Relaxed structures from a DFT study of Al(N(CH3)2)Cl adsorbed on Al/Co-terminated CoAl(110)

They can include metastable forms and reference structures, such as a clean host or a free molecule. Learned potentials proposed many of the starting structures, and made any amorphous part.

A slab (Al33C2ClCo32H6N), relaxed in rev-vdW-DF2 with the first 32 atoms held:
75
Lattice="9.8332 0 0 -3.2777 9.2708 0 0 0 25" pbc="T T F"
Al 0 0 6
Co 2.458 0 6
Al 4.917 0 6
Co 7.375 0 6
Co -0.819 2.318 6
Al 1.639 2.318 6
Co 4.097 2.318 6
Al 6.555 2.318 6
Al -1.639 4.635 6
Co 0.819 4.635 6
Al 3.278 4.635 6
Co 5.736 4.635 6
Co -2.458 6.953 6
Al 0 6.953 6
Co 2.458 6.953 6
Al 4.917 6.953 6
Co 0.819 1.159 8.007
Al 3.278 1.159 8.007
Co 5.736 1.159 8.007
Al 8.194 1.159 8.007
Al 0 3.477 8.007
Co 2.458 3.477 8.007
Al 4.917 3.477 8.007
Co 7.375 3.477 8.007
Co -0.819 5.794 8.007
Al 1.639 5.794 8.007
Co 4.097 5.794 8.007
Al 6.555 5.794 8.007
Al -1.639 8.112 8.007
Co 0.819 8.112 8.007
Al 3.278 8.112 8.007
Co 5.736 8.112 8.007
Co 2.444 0.013 10.009
Al 4.92 0.001 10.008
Co -0.802 2.308 10.009
Co 4.09 2.323 9.988
Al 6.55 2.32 10.014
Al -1.639 4.638 10.008
Co 0.828 4.63 9.988
Al 3.28 4.637 10.015
Co 5.737 4.636 9.998
Al 0.005 6.948 10.014
Al 4.91 6.944 10.018
Co 2.46 6.953 9.998
Co 7.364 6.956 9.99
Co 4.104 9.261 9.991
Al 0.011 0.014 10.056
Al 1.636 2.313 10.062
Co 5.716 1.155 11.93
Co 7.386 3.491 11.932
Co -0.815 5.772 11.93
Co 4.092 5.785 11.944
Co 0.832 8.126 11.932
Co 2.483 3.509 11.953
Al -1.617 8.057 12.049
Co 5.738 8.113 11.972
Al 3.292 1.172 12.083
Al 8.138 1.16 12.051
Al 0.01 3.492 12.084
Al 4.938 3.477 12.143
Al 1.634 5.813 12.143
Co 0.821 1.157 12.213
Al 6.557 5.808 12.158
Al 3.292 8.117 12.158
Al 6.208 8.774 14.08
N 0.753 1.048 14.32
H 8.923 2.361 14.622
H -0.737 9.176 14.612
H 2.707 1.654 14.936
H 0.689 3.091 14.939
C 2.027 0.787 15.026
C 0.093 2.165 15.031
Cl 5.683 8.022 16.008
H 1.836 0.605 16.099
H -0.011 1.923 16.104

A slab (Al33C2ClCo32H6N), relaxed in rev-vdW-DF2 with the first 32 atoms held:
75
Lattice="9.8332 0 0 -3.2777 9.2708 0 0 0 25" pbc="T T F"
Al 0 0 6
Co 2.458 0 6
Al 4.917 0 6
Co 7.375 0 6
Co -0.819 2.318 6
Al 1.639 2.318 6
Co 4.097 2.318 6
Al 6.555 2.318 6
Al -1.639 4.635 6
Co 0.819 4.635 6
Al 3.278 4.635 6
Co 5.736 4.635 6
Co -2.458 6.953 6
Al 0 6.953 6
Co 2.458 6.953 6
Al 4.917 6.953 6
Co 0.819 1.159 8.007
Al 3.278 1.159 8.007
Co 5.736 1.159 8.007
Al 8.194 1.159 8.007
Al 0 3.477 8.007
Co 2.458 3.477 8.007
Al 4.917 3.477 8.007
Co 7.375 3.477 8.007
Co -0.819 5.794 8.007
Al 1.639 5.794 8.007
Co 4.097 5.794 8.007
Al 6.555 5.794 8.007
Al -1.639 8.112 8.007
Co 0.819 8.112 8.007
Al 3.278 8.112 8.007
Co 5.736 8.112 8.007
Al -0.002 0.004 9.993
Co 2.455 0.001 9.991
Al 4.917 0 10.018
Al 1.63 2.324 10.015
Co 4.095 2.32 9.991
Al 6.554 2.314 10.024
Co 9.007 2.322 9.998
Co 0.813 4.64 9.998
Al 3.274 4.636 9.993
Co 5.74 4.627 9.997
Al 8.193 4.637 10.02
Al 4.923 6.949 10.027
Co -2.449 6.953 9.997
Al 0.003 6.955 10.024
Co 2.471 6.97 10.026
Co 4.085 9.253 10.026
Co 0.787 1.145 11.923
Co 2.46 3.512 11.923
Co 7.374 3.482 11.947
Co 4.095 5.735 11.914
Co -0.825 5.793 11.947
Co 5.792 8.134 11.914
Co 5.707 1.123 11.964
Co 0.843 8.151 11.964
Al 3.228 1.194 12.076
Al 8.158 1.159 12.122
Al 0.006 3.473 12.139
Al 1.628 5.83 12.123
Al 6.545 5.802 12.129
Al 4.923 3.431 12.167
Al -1.593 8.121 12.167
Al 3.391 8.034 12.441
Al 1.625 9.27 13.995
N 3.157 8.203 14.491
H 7.683 0.638 14.764
H 2.003 6.431 14.769
H 3.732 6.267 15.184
C 2.865 6.949 15.218
H 5.175 8.351 15.176
C 4.229 8.919 15.213
Cl 3.892 0.712 15.741
H 2.619 7.166 16.271
H 3.944 9.072 16.268

A slab (Al33C2ClCo32H6N), relaxed in rev-vdW-DF2 with the first 32 atoms held:
75
Lattice="9.8332 0 0 -3.2777 9.2708 0 0 0 25" pbc="T T F"
Al 0 0 6
Co 2.458 0 6
Al 4.917 0 6
Co 7.375 0 6
Co -0.819 2.318 6
Al 1.639 2.318 6
Co 4.097 2.318 6
Al 6.555 2.318 6
Al -1.639 4.635 6
Co 0.819 4.635 6
Al 3.278 4.635 6
Co 5.736 4.635 6
Co -2.458 6.953 6
Al 0 6.953 6
Co 2.458 6.953 6
Al 4.917 6.953 6
Co 0.819 1.159 8.007
Al 3.278 1.159 8.007
Co 5.736 1.159 8.007
Al 8.194 1.159 8.007
Al 0 3.477 8.007
Co 2.458 3.477 8.007
Al 4.917 3.477 8.007
Co 7.375 3.477 8.007
Co -0.819 5.794 8.007
Al 1.639 5.794 8.007
Co 4.097 5.794 8.007
Al 6.555 5.794 8.007
Al -1.639 8.112 8.007
Co 0.819 8.112 8.007
Al 3.278 8.112 8.007
Co 5.736 8.112 8.007
Al -0.002 0.003 9.993
Co 2.456 0.001 9.991
Al 4.917 0 10.018
Al 1.631 2.324 10.014
Co 4.095 2.32 9.991
Al 6.555 2.314 10.024
Co 9.008 2.322 9.998
Co 0.814 4.64 9.998
Al 3.274 4.636 9.993
Co 5.74 4.627 9.997
Al 8.193 4.637 10.02
Al 4.923 6.949 10.027
Co -2.448 6.953 9.997
Al 0.004 6.955 10.024
Co 2.471 6.97 10.026
Co 4.085 9.253 10.026
Co 0.788 1.145 11.923
Co 2.461 3.512 11.923
Co 7.374 3.482 11.947
Co 4.096 5.735 11.914
Co -0.824 5.793 11.948
Co 5.792 8.133 11.913
Co 5.707 1.124 11.964
Co 0.844 8.151 11.965
Al 3.229 1.194 12.076
Al 8.159 1.158 12.121
Al 0.006 3.473 12.138
Al 1.629 5.829 12.124
Al 6.545 5.802 12.129
Al 4.923 3.431 12.167
Al -1.593 8.121 12.167
Al 3.391 8.033 12.442
Al 4.908 0.005 13.995
N 3.161 8.206 14.491
H 7.701 0.633 14.756
H 1.994 6.445 14.776
H 3.723 6.267 15.188
C 2.861 6.957 15.221
H 5.179 8.341 15.178
C 4.238 8.918 15.211
Cl 3.901 0.719 15.743
H 2.619 7.178 16.274
H 3.953 9.08 16.264

A slab (Al33C2ClCo32H6N), relaxed in rev-vdW-DF2 with the first 32 atoms held:
75
Lattice="9.8332 0 0 -3.2777 9.2708 0 0 0 25" pbc="T T F"
Al 0 0 6
Co 2.458 0 6
Al 4.917 0 6
Co 7.375 0 6
Co -0.819 2.318 6
Al 1.639 2.318 6
Co 4.097 2.318 6
Al 6.555 2.318 6
Al -1.639 4.635 6
Co 0.819 4.635 6
Al 3.278 4.635 6
Co 5.736 4.635 6
Co -2.458 6.953 6
Al 0 6.953 6
Co 2.458 6.953 6
Al 4.917 6.953 6
Co 0.819 1.159 8.007
Al 3.278 1.159 8.007
Co 5.736 1.159 8.007
Al 8.194 1.159 8.007
Al 0 3.477 8.007
Co 2.458 3.477 8.007
Al 4.917 3.477 8.007
Co 7.375 3.477 8.007
Co -0.819 5.794 8.007
Al 1.639 5.794 8.007
Co 4.097 5.794 8.007
Al 6.555 5.794 8.007
Al -1.639 8.112 8.007
Co 0.819 8.112 8.007
Al 3.278 8.112 8.007
Co 5.736 8.112 8.007
Co 2.468 -0.001 9.997
Al 4.92 0.002 10.024
Co 7.388 0.017 10.026
Al 1.637 2.321 9.993
Co 4.094 2.319 9.991
Al 6.555 2.317 10.018
Co 9.002 2.3 10.026
Co 0.813 4.64 9.998
Al 3.269 4.641 10.014
Co 5.734 4.638 9.991
Al 8.194 4.632 10.024
Co -2.454 6.944 9.997
Al -0.002 6.955 10.02
Co 2.452 6.958 9.998
Al 4.913 6.954 9.993
Al -3.272 9.266 10.027
Co 0.875 1.18 11.914
Co 2.426 3.463 11.923
Co -0.82 5.8 11.947
Co 4.1 5.829 11.923
Co 0.814 8.111 11.947
Co 5.734 8.052 11.914
Co 5.761 1.198 11.965
Co 7.347 3.441 11.964
Al -0.037 3.475 12.123
Al 4.867 3.512 12.076
Al 1.645 5.79 12.139
Al -1.649 8.119 12.129
Al 3.266 8.146 12.122
Al 3.323 1.168 12.167
Al 6.562 5.748 12.167
Al 8.307 1.078 12.442
Al 6.554 2.334 13.995
N 8.07 1.244 14.492
H -0.477 2.923 14.769
H 3.599 8.77 14.767
H 0.254 1.347 15.186
C -0.679 1.938 15.219
H 5.325 8.564 15.179
C 4.474 9.266 15.216
Cl 5.543 3.049 15.741
H 7.512 0.215 16.27
H 8.868 2.099 16.272

A slab (Al33C2ClCo32H6N), relaxed in rev-vdW-DF2 with the first 32 atoms held:
75
Lattice="9.8332 0 0 -3.2777 9.2708 0 0 0 25" pbc="T T F"
Al 0 0 6
Co 2.458 0 6
Al 4.917 0 6
Co 7.375 0 6
Co -0.819 2.318 6
Al 1.639 2.318 6
Co 4.097 2.318 6
Al 6.555 2.318 6
Al -1.639 4.635 6
Co 0.819 4.635 6
Al 3.278 4.635 6
Co 5.736 4.635 6
Co -2.458 6.953 6
Al 0 6.953 6
Co 2.458 6.953 6
Al 4.917 6.953 6
Co 0.819 1.159 8.007
Al 3.278 1.159 8.007
Co 5.736 1.159 8.007
Al 8.194 1.159 8.007
Al 0 3.477 8.007
Co 2.458 3.477 8.007
Al 4.917 3.477 8.007
Co 7.375 3.477 8.007
Co -0.819 5.794 8.007
Al 1.639 5.794 8.007
Co 4.097 5.794 8.007
Al 6.555 5.794 8.007
Al -1.639 8.112 8.007
Co 0.819 8.112 8.007
Al 3.278 8.112 8.007
Co 5.736 8.112 8.007
Co 2.45 0.001 9.99
Co 7.375 0.001 9.999
Co -0.815 2.309 9.99
Al 1.647 2.329 10.038
Co 4.086 2.328 10.012
Al 6.557 2.319 10.011
Co 0.833 4.628 10.012
Al 3.277 4.634 10.049
Co 5.731 4.641 9.992
Al 8.19 4.637 10.015
Co 2.466 6.949 9.992
Co -2.457 6.953 9.999
Al 0.001 6.955 10.011
Al 4.919 6.957 10.017
Al 1.643 9.267 10.015
Al 6.548 9.259 10.012
Co 5.745 1.169 11.935
Co 7.358 3.476 11.932
Co -0.812 5.805 11.935
Co 4.117 5.822 11.945
Co 0.826 8.095 11.932
Co 5.735 8.108 11.949
Co 0.819 1.157 11.95
Al 3.294 1.107 12.074
Al 8.208 1.171 12.148
Al -0.053 3.474 12.075
Co 2.457 3.473 12.082
Al 4.936 3.481 12.105
Al 1.637 5.813 12.105
Al 6.572 5.797 12.143
Al -1.631 8.128 12.147
Al 3.276 8.128 12.143
Al 1.14 1.606 14.138
Cl 2.431 3.435 14.509
H 6.111 8.639 14.836
N 0.672 0.929 15.728
C 6.389 9.016 15.834
H 6.91 8.2 16.37
H 5.453 9.234 16.384
H 1.682 2.342 16.933
C 1.051 1.449 17.031
H 1.614 0.694 17.612
H 0.159 1.723 17.625
